Relaxed crystal structures

TaNbSi2N6 (P3m1), relaxed in r2SCAN:
{"group": "P3m1", "cell": {"a": 3.035, "c": 14.735}, "sites": [["Ta", "1a", 0, 0, 0], ["Nb", "1b", "1/3", "2/3", 0.326], ["Si", "1a", 0, 0, 0.5309], ["Si", "1c", "2/3", "1/3", 0.7953], ["N", "1a", 0, 0, 0.4132], ["N", "1a", 0, 0, 0.7643], ["N", "1b", "1/3", "2/3", 0.0625], ["N", "1c", "2/3", "1/3", 0.2637], ["N", "1c", "2/3", "1/3", 0.5617], ["N", "1c", "2/3", "1/3", 0.9136]]}

TaNbSi2N6 (Cm), relaxed in r2SCAN:
{"group": "Cm", "cell": {"a": 12.612, "b": 3.036, "c": 5.784, "beta": 102.49}, "sites": [["Ta", "2a", 0.155, 0.5, 0.312], ["Nb", "2a", 0.8532, 0.5, 0.7056], ["Si", "2a", 0.0905, 0, 0.7906], ["Si", "2a", 0.9159, 0, 0.2242], ["N", "2a", 0.1569, 0, 0.0877], ["N", "2a", 0.8476, 0, 0.9248], ["N", "2a", 0.1712, 0, 0.5814], ["N", "2a", 0.8318, 0, 0.4278], ["N", "2a", 0.9889, 0.5, 0.2592], ["N", "2a", 0.0166, 0.5, 0.7547]]}

TaNbSi2N6 (Pm), relaxed in r2SCAN:
{"group": "Pm", "cell": {"a": 4.09, "b": 3.048, "c": 9.356, "beta": 89.77}, "sites": [["Ta", "1b", 0.855, 0.5, 0.393], ["Nb", "1a", 0.3458, 0, 0.6051], ["Si", "1a", 0.0331, 0, 0.0795], ["Si", "1b", 0.5346, 0.5, 0.9179], ["N", "1b", 0.2367, 0.5, 0.0506], ["N", "1a", 0.7379, 0, 0.9464], ["N", "1a", 0.8837, 0, 0.2518], ["N", "1b", 0.3837, 0.5, 0.746], ["N", "1a", 0.8678, 0, 0.5512], ["N", "1b", 0.3674, 0.5, 0.4447]]}

TaNbSi2N6 (P21/c), relaxed in r2SCAN:
{"group": "P2_1/c", "cell": {"a": 10.036, "b": 8.747, "c": 5.329, "beta": 108.31}, "sites": [["Ta", "4e", 0.2425, 0.6459, 0.2217], ["Nb", "4e", 0.2694, 0.0488, 0.2241], ["Si", "4e", 0.0408, 0.333, 0.3105], ["Si", "4e", 0.5519, 0.8379, 0.2146], ["N", "4e", 0.8596, 0.3419, 0.1901], ["N", "4e", 0.1289, 0.5004, 0.3092], ["N", "4e", 0.106, 0.3039, 0.6467], ["N", "4e", 0.3705, 0.8503, 0.1052], ["N", "4e", 0.6349, 0.9922, 0.4], ["N", "4e", 0.61, 0.6879, 0.4405]]}

TaNbSi2N6 (C2/c), relaxed in r2SCAN:
{"group": "C2/c", "cell": {"a": 9.769, "b": 8.718, "c": 5.131, "beta": 102.25}, "sites": [["Ta", "4e", 0, 0.8965, 0.25], ["Nb", "4e", 0, 0.3198, 0.25], ["Si", "8f", 0.2956, 0.0914, 0.2139], ["N", "8f", 0.1152, 0.0969, 0.133], ["N", "8f", 0.382, 0.2446, 0.3871], ["N", "8f", 0.359, 0.0618, 0.9248]]}

TaNbSi2N6 (C2/c), relaxed in r2SCAN:
{"group": "C2/c", "cell": {"a": 10.53, "b": 8.612, "c": 5.553, "beta": 113.12}, "sites": [["Ta", "4e", 0, 0.8887, 0.25], ["Nb", "4e", 0, 0.2827, 0.25], ["Si", "8f", 0.2906, 0.0805, 0.3067], ["N", "8f", 0.1122, 0.0976, 0.1554], ["N", "8f", 0.3868, 0.2466, 0.3409], ["N", "8f", 0.3466, 0.948, 0.1389]]}

TaNbSi2N6 (Pbcn), relaxed in r2SCAN:
{"group": "Pbcn", "cell": {"a": 9.623, "b": 8.625, "c": 5.584}, "sites": [["Ta", "4c", 0, 0.1102, 0.75], ["Nb", "4c", 0, 0.2833, 0.25], ["Si", "8d", 0.2915, 0.082, 0.0533], ["N", "8d", 0.112, 0.101, 0.0736], ["N", "8d", 0.3864, 0.2493, 0.0749], ["N", "8d", 0.3475, 0.9522, 0.2649]]}

TaNbSi2N6 (Pmc21), relaxed in r2SCAN:
{"group": "Pmc2_1", "cell": {"a": 3.051, "b": 4.08, "c": 18.758}, "sites": [["Ta", "2b", 0.5, 1.0002, 0.1965], ["Nb", "2a", 0, 0.4793, 0.8027], ["Si", "2a", 0, 0.1637, 0.0398], ["Si", "2b", 0.5, 0.6637, 0.959], ["N", "2b", 0.5, 0.367, 0.0254], ["N", "2a", 0, 0.8672, 0.9733], ["N", "2a", 0, 0.0191, 0.1261], ["N", "2b", 0.5, 0.5135, 0.8731], ["N", "2a", 0, -0.0023, 0.7755], ["N", "2b", 0.5, 0.5069, 0.2227]]}

TaNbSi2N6 (P21), relaxed in r2SCAN:
{"group": "P2_1", "cell": {"a": 6.096, "b": 4.09, "c": 9.356, "beta": 89.98}, "sites": [["Ta", "2a", 0.1246, 0.855, 0.3952], ["Nb", "2a", 0.6242, 0.8436, 0.3927], ["Si", "2a", 0.875, 0.0326, 0.0809], ["Si", "2a", 0.3749, 0.0324, 0.0807], ["N", "2a", 0.125, 0.2359, 0.052], ["N", "2a", 0.6249, 0.2359, 0.0524], ["N", "2a", 0.8754, 0.8825, 0.253], ["N", "2a", 0.3745, 0.882, 0.2528], ["N", "2a", 0.1238, 0.3658, 0.446], ["N", "2a", 0.626, 0.3666, 0.4475]]}

TaNbSi2N6 (Pmm2), relaxed in r2SCAN:
{"group": "Pmm2", "cell": {"a": 2.97, "b": 5.484, "c": 8.626}, "sites": [["Ta", "1a", 0, 0, 0], ["Nb", "1b", 0, 0.5, 0.5007], ["Si", "1c", 0.5, 0, 0.3391], ["Si", "1d", 0.5, 0.5, 0.8401], ["N", "1a", 0, 0, 0.2275], ["N", "1b", 0, 0.5, 0.7288], ["N", "2h", 0.5, 0.2608, 0.4482], ["N", "2h", 0.5, 0.2385, 0.9482]]}

TaNbSi2N6 (Pm), relaxed in r2SCAN:
{"group": "Pm", "cell": {"a": 8.181, "b": 3.048, "c": 9.356, "beta": 90.01}, "sites": [["Ta", "1b", 0.427, 0.5, 0.395], ["Nb", "1b", 0.9243, 0.5, 0.3949], ["Ta", "1a", 0.176, 0, 0.6058], ["Nb", "1a", 0.6757, 0, 0.6081], ["Si", "1a", 0.0183, 0, 0.0819], ["Si", "1a", 0.5163, 0, 0.0817], ["Si", "1b", 0.2671, 0.5, 0.919], ["Si", "1b", 0.7675, 0.5, 0.9213], ["N", "1b", 0.1197, 0.5, 0.0529], ["N", "1b", 0.6183, 0.5, 0.0532], ["N", "1a", 0.3689, 0, 0.948], ["N", "1a", 0.8691, 0, 0.9498], ["N", "1a", 0.442, 0, 0.2539], ["N", "1a", 0.9426, 0, 0.2539], ["N", "1b", 0.1919, 0.5, 0.7473], ["N", "1b", 0.6928, 0.5, 0.7488], ["N", "1a", 0.4343, 0, 0.5537], ["N", "1a", 0.934, 0, 0.5545], ["N", "1b", 0.185, 0.5, 0.4481], ["N", "1b", 0.6834, 0.5, 0.4475]]}

TaNbSi2N6 (P21/c), relaxed in r2SCAN:
{"group": "P2_1/c", "cell": {"a": 10.016, "b": 18.688, "c": 5.186, "beta": 102.95}, "sites": [["Ta", "4e", -0.0013, 0.0537, 0.2323], ["Ta", "4e", 0.2432, 0.051, 0.7291], ["Nb", "4e", 0.2569, 0.5627, 0.7696], ["Nb", "4e", 0.4849, 0.0513, 0.2292], ["Si", "4e", 0.0981, 0.2102, 0.5677], ["Si", "4e", 0.152, 0.7109, 0.3534], ["Si", "4e", 0.3481, 0.211, 0.9854], ["Si", "4e", 0.4006, 0.7139, 0.1086], ["N", "4e", 0.0765, 0.7248, 0.0207], ["N", "4e", 0.1217, 0.0257, 0.9893], ["N", "4e", 0.1248, 0.5277, 0.9927], ["N", "4e", 0.1272, 0.1221, 0.498], ["N", "4e", 0.1295, 0.6258, 0.4718], ["N", "4e", 0.1744, 0.229, 0.8924], ["N", "4e", 0.3227, 0.7278, 0.3686], ["N", "4e", 0.3731, 0.0222, 0.4935], ["N", "4e", 0.3739, 0.1201, 0.9758], ["N", "4e", 0.3753, 0.5266, 0.5033], ["N", "4e", 0.3786, 0.6256, 0.0088], ["N", "4e", 0.4291, 0.2379, 0.2933]]}
